Relaxed structures from a DFT study of interstitial O near the interface of amorphous Al2O3 on amorphous InGaZn4O7

They can include metastable forms and reference structures, such as a clean host or a free molecule. Learned potentials proposed many of the starting structures, and made any amorphous part.

A periodic cell (Al52Ga11In11O156Zn44, charge -1, net moment 1 μB), relaxed in HSE06:
274
Lattice="11 0 0 0 11 0 0 0 25.5228" pbc="T T T"
Al 3.601 1.299 0.03
Zn 3.56 4.343 0.026
Zn 0.539 1.289 0.162
O 5.515 3.859 0.165
O 8.547 7.727 0.172
Al 10.695 4.551 0.334
Zn 2.233 6.941 0.363
Zn 10.505 7.874 0.385
Zn 5.083 8.613 0.377
Ga 6.632 0.465 0.492
O 6.973 9.693 0.574
In 7.571 5.8 0.669
O 3.19 8.805 0.755
Zn 8.608 2.258 1.405
O 2.994 5.572 1.41
O 6.006 7.167 1.418
O 3.952 1.818 1.686
O 10.425 1.52 1.812
O 6.867 1.326 2.098
O 7.767 3.951 2.054
O 10.868 4.449 2.117
O 0.872 7.572 2.083
In 7.748 8.431 2.102
In 5.716 3.16 2.26
Zn 4.453 6.488 2.37
Zn 1.362 5.674 2.558
O 8.646 6.562 2.55
Zn 2.364 8.884 2.592
Zn 10.745 10.866 2.793
O 9.54 9.343 2.922
O 1.694 10.663 3.015
Ga 3.065 0.931 3.063
Zn 0.331 2.753 3.142
O 4.846 4.833 3.296
Zn 10.482 7.674 3.516
In 8.935 4.792 3.625
O 3.805 7.903 3.595
O 6.966 9.577 3.618
O 2.179 2.425 3.785
Zn 6.316 0.635 3.875
O 4.411 10.996 3.871
O 5.597 2.525 4.35
O 1.959 5.453 4.429
Zn 5.31 8.91 4.43
Ga 8.644 9.999 4.568
O 10.205 3.36 4.674
In 3.414 3.837 4.653
O 10.279 0.142 4.767
Zn 5.76 5.652 4.807
O 0.9 8.355 4.85
O 9.957 6.27 4.994
Zn 2.593 7.316 5.034
O 7.586 4.982 5.274
Zn 0.974 10.288 5.276
O 7.701 0.413 5.364
O 6.322 7.314 5.523
In 0.377 4.81 5.704
O 8.908 8.588 5.717
Zn 4.28 0.381 5.776
Zn 9.437 1.53 5.939
Ga 8.1 6.836 5.883
O 4.651 4.597 6.078
O 2.419 0.186 6.216
In 6.465 3.18 6.191
O 5.215 9.71 6.199
O 1.821 3.572 6.612
In 10.706 7.907 6.571
O 3.239 7.768 6.79
O 5.41 1.429 7.006
Zn 1.547 1.646 7.025
Zn 6.706 10.784 6.962
O 8.221 2.451 7.174
Zn 5.284 8.089 7.197
O 0.554 6.147 7.375
O 0.644 9.517 7.409
Zn 2.682 9.563 7.53
O 10.724 1.47 7.583
O 8.722 6.91 7.698
Zn 4.708 5.095 7.96
O 6.281 4.047 8.185
Zn 2.344 6.763 8.151
Ga 1.968 3.856 8.47
O 5.585 6.764 8.537
Zn 4.297 1.192 8.577
Zn 9.742 2.87 8.571
O 6.905 9.718 8.551
Zn 0.023 10.85 8.667
O 2.6 2.153 8.83
Zn 7.074 2.404 8.839
Zn 7.304 5.665 8.839
Zn 10.21 5.741 8.9
O 3.864 10.322 8.881
O 3.107 5.155 9.026
In 8.46 8.52 9.208
O 0.357 4.004 9.309
O 8.77 4.501 9.366
O 2.22 7.941 9.616
O 9.548 10.203 9.81
O 5.735 1.466 9.938
O 10.335 7.265 10.109
O 1.203 0.002 10.241
O 8.629 2.105 10.16
Zn 5.8 10.284 10.153
O 7.531 7.128 10.433
Zn 5.554 7.294 10.409
In 2.88 9.649 10.655
Ga 8.63 0.447 10.939
In 2.198 1.732 10.899
Ga 1.024 7.344 10.861
Ga 8.436 3.77 11.155
Zn 3.44 5.191 11.234
O 4.772 8.869 11.212
Zn 0.34 4.433 11.305
Ga 5.414 2.572 11.363
O 3.71 3.265 11.4
O 6.615 3.984 11.382
Zn 10.854 10.045 11.469
O 7.206 10.52 11.499
O 3.583 0.386 11.69
O 1.644 5.801 11.65
Zn 8.962 6.987 11.774
O 9.593 5.044 11.879
O 0.722 2.643 12.021
O 4.934 6.199 11.992
O 1.237 8.791 11.979
O 9.868 0.479 12.313
O 9.467 8.675 12.668
Zn 6.478 5.354 12.829
O 8.459 2.705 12.934
Zn 4.741 7.942 12.987
O 5.606 1.787 13.144
Zn 7.836 9.662 13.114
Ga 10.218 2.102 13.156
Al 4.101 0.698 13.313
O 8 6.289 13.649
Zn 0.114 8.578 13.72
Zn 1.631 3.111 13.817
O 3.036 1.847 13.994
Zn 9.796 5.506 13.972
O 3.056 7.731 14.002
Zn 4.354 3.327 14.124
O 10.796 3.874 14.078
O 6.332 8.447 14.09
Ga 7.131 2.45 14.165
O 2.815 4.648 14.282
O 4.26 10.212 14.253
O 6.23 4.123 14.441
O 0.416 6.775 14.44
Al 2.174 6.299 14.487
O 1.246 10.01 14.556
O 7.21 10.761 14.644
O 10.79 1.652 14.845
Al 2.831 9.268 14.881
Al 7.534 7.413 14.959
Al 5.757 9.884 15.255
Al 0.311 0.152 15.553
O 9.002 7.934 15.734
Al 10.761 3.397 15.813
O 7.789 1.97 15.852
O 9.704 10.487 15.94
Al 8.123 0.237 16.052
O 4.484 3.114 16.122
Al 6.032 4.882 16.116
O 10.119 5.18 16.143
O 1.536 3.231 16.244
Al 3.018 4.293 16.232
O 4.375 5.58 16.162
O 6.695 6.533 16.209
O 1.952 6.069 16.287
Al 0.203 6.654 16.373
O 3.276 8.924 16.502
O 5.353 0.221 16.579
O 0.547 8.458 16.75
O 6.304 8.966 16.686
Al 9.833 8.97 16.845
O 0.974 0.542 17.05
O 7.533 4.349 17.078
Al 4.838 1.779 17.182
O 9.895 2.929 17.266
Al 1.655 2.003 17.549
Al 8.015 2.657 17.565
Al 9.002 5.403 17.587
Al 3.474 6.251 17.577
Al 6.287 7.517 17.731
Al 2.043 8.777 17.692
O 7.728 10.962 17.774
O 10.184 6.802 17.934
O 3.296 1.505 18.016
Al 6.066 10.26 17.988
O 3.098 4.557 18.052
O 6.183 2.434 18.201
O 5.028 6.492 18.492
O 7.65 6.466 18.54
O 2.471 7.287 18.572
O 9.596 9.398 18.562
O 2.142 9.994 18.92
O 1.119 2.875 18.985
O 8.822 1.849 19.063
Al 10.246 2.999 19.118
O 5.933 8.791 19.057
O 9.233 4.536 19.188
Al 8.98 0.043 19.25
Al 3.281 0.289 19.308
Al 10.137 7.899 19.344
O 5.078 0.128 19.352
Al 2.51 4.076 19.621
Al 5.743 3.047 19.765
O 6.458 4.638 20.138
O 1.136 5.276 20.068
Al 5.201 5.888 20.135
O 3.97 3.034 20.18
Al 8.138 5.47 20.235
O 0.649 8.235 20.154
O 10.645 0.242 20.278
Al 2.027 6.956 20.305
O 8.928 7.114 20.301
Al 1.036 10.033 20.444
O 3.575 5.519 20.641
Al 5.03 8.601 20.57
O 7.768 10.755 20.561
O 2.379 0.376 20.813
Al 6.132 0.291 20.893
O 10.532 3 20.963
O 3.309 8.275 20.972
O 5.954 2.023 21.179
O 5.85 7.128 21.205
Al 0.545 4.351 21.428
Al 10.742 1.397 21.675
O 9.552 9.176 21.734
O 5.291 9.933 21.66
Al 4.312 2.557 21.894
O 2.165 3.737 22.007
O 8.495 5.558 22.003
O 1.845 6.588 22.13
Al 9.024 7.442 22.07
Al 8.434 10.447 22.233
O 0.959 9.993 22.36
O 9.233 1.107 22.535
Al 3.271 5.293 22.51
Al 2.331 0.258 22.572
Al 2.97 8.017 22.743
O 3.961 1.077 22.773
O 4.718 4.031 22.835
O 1.06 1.571 22.947
O 6.822 0.296 22.975
O 10.81 4.755 22.995
O 7.623 7.906 23.009
Al 5.975 7.193 23.094
O 4.214 6.778 23.161
O 10.418 7.422 23.239
Al 10.572 9.256 23.325
O 7.573 3.38 23.384
Al 8.975 4.604 23.361
Al 5.058 10.516 23.383
Al 7.887 1.641 23.526
O 3.255 9.789 23.478
Al 0.81 6.325 23.64
Al 1.628 3.229 23.756
Al 6.053 4.188 24.01
O 8.935 9.949 23.954
O 2.278 5.037 24.077
O 5.741 8.828 24.09
O 6.556 5.845 24.201
O 1.935 7.813 24.209
Al 7.691 8.859 24.549
O 3.01 2.687 24.74
O 0.287 9.486 25.049
Al 2.102 9.523 24.976
O 5.033 0.366 25.079
O 0.397 3.127 25.105
O 9.079 4.719 25.14
O 7.971 1.473 25.254
O 0.347 6.118 25.416
O 2.16 0.272 25.476

A periodic cell (Al52Ga11In11O156Zn44, charge -1, net moment 1 μB), relaxed in HSE06:
274
Lattice="11 0 0 0 11 0 0 0 25.5228" pbc="T T T"
Al 3.62 1.354 0.017
Zn 3.572 4.407 0.016
Zn 0.553 1.344 0.143
O 5.522 3.898 0.158
O 8.548 7.767 0.16
Al 10.691 4.601 0.317
Zn 10.505 7.919 0.325
Zn 2.232 6.991 0.371
Zn 5.093 8.641 0.357
Ga 6.65 0.507 0.485
In 7.574 5.836 0.649
O 6.999 9.738 0.565
O 3.205 8.856 0.763
Zn 8.625 2.306 1.397
O 3.004 5.618 1.416
O 6.016 7.206 1.417
O 3.962 1.863 1.68
O 10.441 1.56 1.806
O 6.877 1.368 2.095
O 7.777 3.992 2.05
O 10.872 4.488 2.103
O 0.89 7.605 2.088
In 7.755 8.464 2.092
In 5.725 3.201 2.249
Zn 4.465 6.527 2.37
Zn 1.37 5.706 2.563
O 8.672 6.605 2.553
Zn 2.372 8.908 2.6
Zn 10.727 10.906 2.784
O 9.54 9.374 2.936
Ga 3.061 0.966 3.037
O 1.686 10.691 3.037
Zn 0.339 2.801 3.134
O 4.875 4.877 3.301
Zn 10.489 7.695 3.505
In 8.945 4.832 3.628
O 3.802 7.918 3.616
O 6.96 9.584 3.624
O 4.405 0.024 3.84
Zn 6.313 0.647 3.846
O 2.184 2.455 3.782
O 5.561 2.548 4.35
O 1.964 5.462 4.44
Zn 5.302 8.93 4.438
In 3.444 3.861 4.625
Ga 8.643 10.007 4.581
O 10.216 3.401 4.67
O 10.274 0.162 4.778
Zn 5.76 5.708 4.832
O 0.915 8.375 4.855
O 9.966 6.302 5.02
Zn 2.605 7.32 5.068
Zn 1.007 10.317 5.201
O 7.585 5.015 5.273
O 7.673 0.416 5.355
O 6.342 7.361 5.558
Zn 4.258 0.456 5.728
In 0.39 4.827 5.73
O 8.92 8.621 5.76
Zn 9.421 1.53 5.945
Ga 8.12 6.859 5.903
O 4.641 4.631 6.082
O 2.405 0.217 6.206
In 6.452 3.211 6.18
O 5.1 9.735 6.192
In 10.733 7.926 6.584
O 1.799 3.579 6.676
O 3.239 7.731 6.842
Zn 6.637 10.798 6.917
O 5.372 1.451 7.014
Zn 1.52 1.653 7.043
O 8.195 2.457 7.144
Zn 5.321 8.134 7.239
O 0.557 6.155 7.414
O 0.721 9.471 7.473
Zn 2.748 9.581 7.461
O 10.702 1.461 7.606
O 8.731 6.912 7.723
Zn 4.687 5.11 7.973
O 6.263 4.044 8.181
Zn 2.326 6.779 8.231
Ga 1.971 3.831 8.532
O 5.597 6.753 8.537
O 6.771 9.643 8.458
Zn 4.246 1.172 8.581
Zn 9.718 2.857 8.567
Zn 0.037 10.819 8.665
Zn 7.013 2.379 8.812
Zn 7.314 5.63 8.842
O 2.564 2.115 8.891
O 3.833 10.292 8.919
Zn 10.254 5.717 8.963
O 3.116 5.121 9.107
In 8.341 8.513 9.156
O 0.398 4.006 9.428
O 8.793 4.469 9.355
O 9.507 10.129 9.714
O 2.343 7.738 9.845
O 5.695 1.412 9.928
O 8.571 2.045 10.085
Zn 5.711 10.239 10.109
O 10.442 7.131 10.261
O 1.174 10.953 10.266
O 7.539 7.087 10.415
Zn 5.53 7.265 10.404
In 2.845 9.6 10.695
Ga 8.576 0.378 10.844
In 2.152 1.683 10.975
Ga 8.433 3.683 11.131
Ga 1.083 7.256 11.065
O 4.762 8.834 11.237
O 6.609 3.91 11.342
Zn 3.449 5.116 11.264
Ga 5.409 2.489 11.385
Zn 0.407 4.394 11.414
Zn 10.788 9.96 11.446
O 7.19 10.382 11.383
O 3.706 3.192 11.487
Zn 8.982 6.939 11.743
O 3.51 0.317 11.783
O 9.606 4.937 11.875
O 4.945 6.14 11.955
O 0.74 2.638 12.144
O 1.695 5.772 12.053
O 1.206 8.792 12.051
O 9.803 0.432 12.19
O 9.429 8.646 12.645
Zn 6.477 5.294 12.785
O 8.438 2.613 12.866
Zn 4.743 7.849 12.989
O 5.64 1.639 13.109
Ga 10.186 1.993 13.141
Zn 7.775 9.588 13.05
Al 4.14 0.553 13.384
O 8.002 6.234 13.602
Zn 0.02 8.536 13.748
Zn 9.712 5.339 13.869
O 3.022 7.542 13.909
Ga 7.111 2.409 14.112
Zn 1.562 2.688 14.143
Zn 4.298 3.281 14.089
Al 2.008 6.109 14.15
O 6.338 8.325 14.113
O 3.19 1.685 14.226
O 10.529 3.685 14.318
O 6.176 4.06 14.344
O 2.7 4.456 14.278
O 4.264 10.016 14.293
O 0.254 6.661 14.354
O 0.167 1.274 14.469
O 7.213 10.644 14.616
O 1.29 9.716 14.719
Al 2.88 8.982 14.905
Al 7.581 7.321 14.96
Al 5.794 9.765 15.267
Al 0.374 10.987 15.56
O 9.067 7.877 15.728
O 7.8 1.885 15.753
Al 8.149 0.175 15.986
Al 10.701 3.662 16.048
O 4.353 5.663 16.026
O 9.723 10.415 15.958
Al 5.908 4.763 16.068
O 1.852 6.045 16.116
O 4.564 3.22 16.158
Al 2.956 4.405 16.182
O 6.848 6.364 16.228
O 1.467 3.255 16.269
Al 0.152 6.68 16.271
O 10.001 5.292 16.397
O 3.313 8.537 16.54
O 5.313 0.153 16.568
O 6.424 8.917 16.704
O 0.558 8.49 16.786
O 0.975 0.521 17.039
O 7.38 4.127 16.997
Al 9.771 8.913 16.956
Al 4.824 1.771 17.124
O 9.85 2.784 17.25
Al 3.493 6.449 17.411
Al 1.609 1.999 17.549
Al 7.945 2.487 17.545
Al 8.534 5.373 17.505
O 7.734 0.083 17.731
Al 6.413 7.467 17.79
Al 2.079 8.765 17.767
O 10.387 7.259 17.945
O 3.283 1.553 17.973
O 3.084 4.701 17.965
Al 6.102 10.268 17.986
O 6.145 2.331 18.211
O 5.015 6.563 18.424
O 7.738 6.575 18.573
O 2.437 7.267 18.578
O 9.547 9.528 18.63
O 1.086 2.944 18.942
O 2.238 10.067 18.879
O 8.769 1.919 19.14
Al 10.186 3.075 19.102
O 9.183 4.589 19.056
O 5.977 8.83 19.063
O 5.099 0.144 19.348
Al 8.985 0.145 19.277
Al 3.337 0.372 19.296
Al 2.51 4.175 19.519
Al 10.164 8.163 19.572
Al 5.737 3.091 19.724
O 3.944 3.093 20.13
O 6.448 4.68 20.053
O 1.154 5.329 20.054
Al 8.183 5.614 20.145
Al 5.206 5.936 20.063
O 0.77 8.4 20.172
O 10.69 0.326 20.273
Al 2.062 6.995 20.307
O 9.329 6.982 20.446
Al 1.122 10.153 20.443
O 3.586 5.581 20.622
Al 5.061 8.65 20.562
O 7.768 10.805 20.559
O 2.429 0.444 20.807
Al 6.131 0.347 20.883
O 10.52 3.083 20.949
O 3.345 8.325 20.969
O 5.921 2.074 21.157
O 5.87 7.16 21.172
Al 0.56 4.418 21.411
Al 10.748 1.481 21.668
O 9.571 9.195 21.665
O 5.307 9.985 21.661
Al 4.288 2.624 21.858
O 2.171 3.795 22.023
O 8.363 5.587 22.006
O 1.855 6.648 22.126
Al 9.067 7.424 22.118
Al 8.449 10.474 22.208
O 0.974 10.088 22.366
O 9.247 1.143 22.522
Al 3.287 5.345 22.49
Al 2.349 0.332 22.581
Al 2.998 8.068 22.736
O 3.965 1.152 22.781
O 4.716 4.081 22.822
O 1.07 1.642 22.937
O 6.839 0.336 22.977
O 10.789 4.847 22.96
O 7.643 7.953 22.99
O 4.234 6.825 23.147
Al 6 7.217 23.058
Al 8.948 4.644 23.323
O 10.441 7.498 23.289
Al 10.603 9.322 23.306
O 7.567 3.399 23.394
Al 5.077 10.566 23.378
Al 7.905 1.671 23.526
O 3.274 9.846 23.477
Al 0.83 6.374 23.638
Al 1.645 3.289 23.752
O 8.959 9.974 23.913
Al 6.054 4.226 23.993
O 2.287 5.1 24.075
O 5.763 8.869 24.082
O 6.549 5.886 24.206
O 1.961 7.867 24.21
Al 7.698 8.903 24.53
O 3.009 2.747 24.754
O 0.304 9.548 25.044
Al 2.122 9.574 24.975
O 5.051 0.417 25.074
O 0.393 3.18 25.083
O 9.079 4.768 25.113
O 8.008 1.494 25.256
O 0.358 6.164 25.414
O 2.178 0.326 25.476

A periodic cell (Al52Ga11In11O156Zn44, charge +2, net moment 2 μB), relaxed in HSE06:
274
Lattice="11 0 0 0 11 0 0 0 25.5228" pbc="T T T"
Al 3.65 1.354 0.067
Zn 3.618 4.407 0.084
Zn 0.604 1.386 0.209
O 5.567 3.911 0.18
O 8.573 7.776 0.163
Al 10.707 4.621 0.323
Zn 2.237 6.994 0.36
Zn 10.531 7.927 0.412
Zn 5.102 8.672 0.445
Ga 6.657 0.528 0.506
O 7.013 9.757 0.601
In 7.604 5.83 0.7
O 3.204 8.856 0.772
Zn 8.646 2.315 1.411
O 3.015 5.64 1.423
O 6.042 7.22 1.445
O 3.993 1.877 1.713
O 10.459 1.579 1.826
O 6.906 1.384 2.109
O 7.798 4.001 2.068
O 10.886 4.512 2.104
O 0.875 7.616 2.052
In 7.766 8.466 2.135
In 5.748 3.208 2.291
Zn 4.483 6.536 2.39
O 8.702 6.607 2.55
Zn 1.382 5.72 2.573
Zn 2.359 8.916 2.625
Zn 10.732 10.927 2.824
O 9.549 9.377 2.967
O 1.696 10.71 3.037
Ga 3.076 0.974 3.062
Zn 0.359 2.83 3.153
O 4.898 4.888 3.318
Zn 10.508 7.703 3.509
In 8.958 4.844 3.65
O 3.805 7.928 3.615
O 6.973 9.578 3.669
O 4.442 0.014 3.818
Zn 6.359 0.635 3.841
O 2.201 2.474 3.792
O 5.553 2.529 4.385
O 1.962 5.482 4.445
Zn 5.263 8.988 4.443
In 3.447 3.891 4.634
Ga 8.666 10.001 4.627
O 10.234 3.427 4.688
O 10.29 0.166 4.804
Zn 5.772 5.75 4.85
O 0.963 8.392 4.807
O 9.974 6.335 5.036
Zn 2.639 7.313 5.081
Zn 1.047 10.345 5.225
O 7.593 5.032 5.286
O 7.683 0.415 5.374
O 6.375 7.395 5.58
Zn 4.326 0.585 5.676
In 0.391 4.869 5.754
O 8.948 8.638 5.844
Zn 9.428 1.562 5.928
Ga 8.145 6.865 5.942
O 4.656 4.656 6.085
O 2.471 0.321 6.154
In 6.466 3.246 6.186
O 4.989 9.757 6.22
In 10.804 7.968 6.549
O 1.821 3.646 6.689
O 3.271 7.694 6.859
Zn 6.616 10.78 6.894
O 5.423 1.464 7.048
Zn 1.544 1.722 6.984
O 8.209 2.483 7.146
Zn 5.388 8.121 7.235
Zn 2.944 9.632 7.302
O 0.848 9.521 7.363
O 0.534 6.207 7.46
O 10.734 1.516 7.574
O 8.691 6.849 7.774
Zn 4.669 5.126 7.97
O 6.229 4.024 8.206
Zn 2.315 6.843 8.268
O 6.759 9.568 8.386
Zn 9.71 2.883 8.533
Ga 1.966 3.878 8.54
Zn 0.085 10.837 8.515
Zn 4.239 1.217 8.567
O 5.6 6.741 8.56
Zn 6.989 2.349 8.787
Zn 7.291 5.592 8.844
O 2.581 2.171 8.911
O 3.865 10.319 8.904
Zn 10.199 5.757 8.993
O 3.108 5.165 9.144
In 8.306 8.458 9.163
O 0.39 4.051 9.429
O 8.774 4.442 9.383
O 9.561 10.08 9.587
O 5.699 1.361 9.938
O 2.193 7.777 9.902
Zn 5.664 10.185 9.999
O 8.595 1.988 10.07
O 1.21 10.984 10.16
O 10.308 7.121 10.416
Zn 5.523 7.241 10.421
O 7.509 7.072 10.476
In 2.854 9.608 10.622
Ga 8.558 0.281 10.676
In 2.152 1.707 10.966
Ga 8.424 3.615 11.112
Ga 0.986 7.244 11.141
Zn 3.439 5.094 11.214
O 4.717 8.813 11.215
Zn 10.89 10.036 11.21
O 7.22 10.213 11.194
Ga 5.393 2.41 11.399
O 6.609 3.806 11.361
Zn 0.384 4.34 11.394
O 3.703 3.166 11.543
O 3.407 0.279 11.815
O 9.594 4.828 11.89
Zn 8.864 6.866 11.854
O 4.908 6.108 11.96
O 0.615 2.541 12.11
O 1.661 5.743 12.066
O 0.967 8.79 12.123
O 9.656 0.146 12.167
Zn 6.395 5.192 12.759
O 8.469 2.506 12.916
Ga 10.135 1.723 13.016
Zn 4.692 7.833 12.969
Zn 7.667 9.722 12.967
O 5.571 1.564 13.139
Al 4.004 0.542 13.422
O 8.968 8.34 13.406
O 7.949 6.033 13.594
Zn 10.873 8.573 13.75
Zn 9.624 5.1 13.828
O 2.965 7.544 13.867
Zn 4.245 3.238 14.003
Al 1.986 6.068 14.011
O 6.291 8.407 14.025
Ga 7.104 2.301 14.139
O 3.058 1.696 14.239
Zn 1.417 2.732 14.181
O 2.701 4.442 14.241
O 6.177 3.959 14.314
O 0.236 6.668 14.303
O 4.137 10.015 14.346
O 0.09 1.185 14.411
O 10.628 3.756 14.575
O 7.165 10.749 14.59
Al 7.712 7.46 14.655
Al 2.791 8.922 14.94
O 1.17 9.616 14.874
Al 5.731 9.803 15.176
Al 0.293 10.975 15.581
O 7.896 1.915 15.845
Al 8.078 0.181 16.01
Al 5.913 4.789 15.96
O 4.363 5.686 15.98
O 6.819 6.442 16.01
O 9.642 10.342 15.979
O 4.6 3.251 16.12
Al 3.026 4.402 16.136
O 1.886 6.01 16.065
Al 0.271 6.698 16.104
O 8.88 7.667 16.133
O 1.543 3.273 16.31
Al 10.812 3.847 16.291
O 5.352 0.233 16.489
O 10.103 5.487 16.643
O 3.11 8.405 16.587
O 6.117 8.909 16.634
O 7.526 4.316 16.912
Al 8.328 5.947 16.947
Al 9.692 8.931 17.037
O 0.808 0.603 17.072
Al 4.935 1.833 17.078
O 0.301 8.197 17.095
Al 3.397 6.504 17.309
Al 1.763 1.951 17.444
Al 8.093 2.715 17.517
O 9.994 2.967 17.524
Al 6.282 7.521 17.707
O 7.632 10.824 17.693
O 3.39 1.477 17.861
O 3.108 4.698 17.94
Al 1.895 8.664 17.857
Al 5.945 10.232 17.911
O 6.259 2.427 18.159
O 4.913 6.618 18.343
O 7.66 6.632 18.477
O 2.337 7.169 18.61
O 9.494 9.46 18.716
O 2.222 10.083 18.81
O 8.774 1.755 19.014
O 1.32 2.694 18.98
O 5.953 8.835 19.031
Al 8.666 0.02 19.149
Al 3.357 0.381 19.248
Al 10.561 2.205 19.204
O 9.905 5.037 19.163
O 5.107 0.157 19.327
Al 2.536 4.091 19.464
Al 5.761 3.087 19.695
O 8.94 4.545 19.676
Al 5.049 5.902 19.921
O 6.354 4.727 19.985
O 10.808 0.464 20.122
O 3.979 3.07 20.097
O 1.171 5.191 20.079
Al 10.009 8.561 20.119
O 0.735 8.466 20.177
Al 7.634 6.109 20.303
Al 2.059 6.896 20.321
Al 1.2 10.222 20.367
O 9.094 7.168 20.465
Al 5.103 8.609 20.542
O 3.533 5.556 20.623
O 7.704 10.748 20.59
O 2.517 0.406 20.801
Al 6.074 0.338 20.901
O 10.637 2.868 20.936
O 3.389 8.271 20.924
O 6.033 7.053 20.974
O 5.96 2.081 21.129
Al 0.608 4.241 21.426
O 9.569 9.291 21.671
O 5.326 9.923 21.677
Al 10.845 1.293 21.815
Al 4.315 2.647 21.852
O 2.248 3.741 22.065
O 8.277 5.686 22.092
O 1.864 6.653 22.114
Al 9.019 7.363 22.239
O 0.818 10.325 22.301
Al 8.37 10.487 22.267
O 9.248 1.106 22.53
Al 3.316 5.318 22.498
Al 2.401 0.369 22.589
Al 3.028 8.056 22.705
O 4.035 1.148 22.751
O 4.761 4.099 22.812
O 10.761 4.839 22.879
O 6.83 0.344 22.989
O 1.157 1.665 23.024
O 4.296 6.834 23.035
O 7.602 8.061 22.977
Al 6.016 7.241 23.176
O 10.472 7.547 23.228
Al 8.949 4.646 23.321
O 7.58 3.414 23.371
Al 10.609 9.379 23.366
O 3.225 9.864 23.422
Al 5.077 10.562 23.397
Al 7.912 1.691 23.536
Al 0.844 6.378 23.616
Al 1.729 3.291 23.814
O 8.962 9.973 23.93
Al 6.074 4.241 24.018
O 2.322 5.116 24.071
O 5.732 8.867 24.139
O 2 7.874 24.181
O 6.554 5.912 24.256
Al 7.702 8.932 24.601
O 3.1 2.759 24.781
O 0.335 9.544 25.036
Al 2.146 9.582 24.992
O 5.057 0.4 25.089
O 0.453 3.214 25.105
O 9.095 4.773 25.104
O 8.01 1.51 25.258
O 0.358 6.18 25.369
O 2.205 0.336 25.492
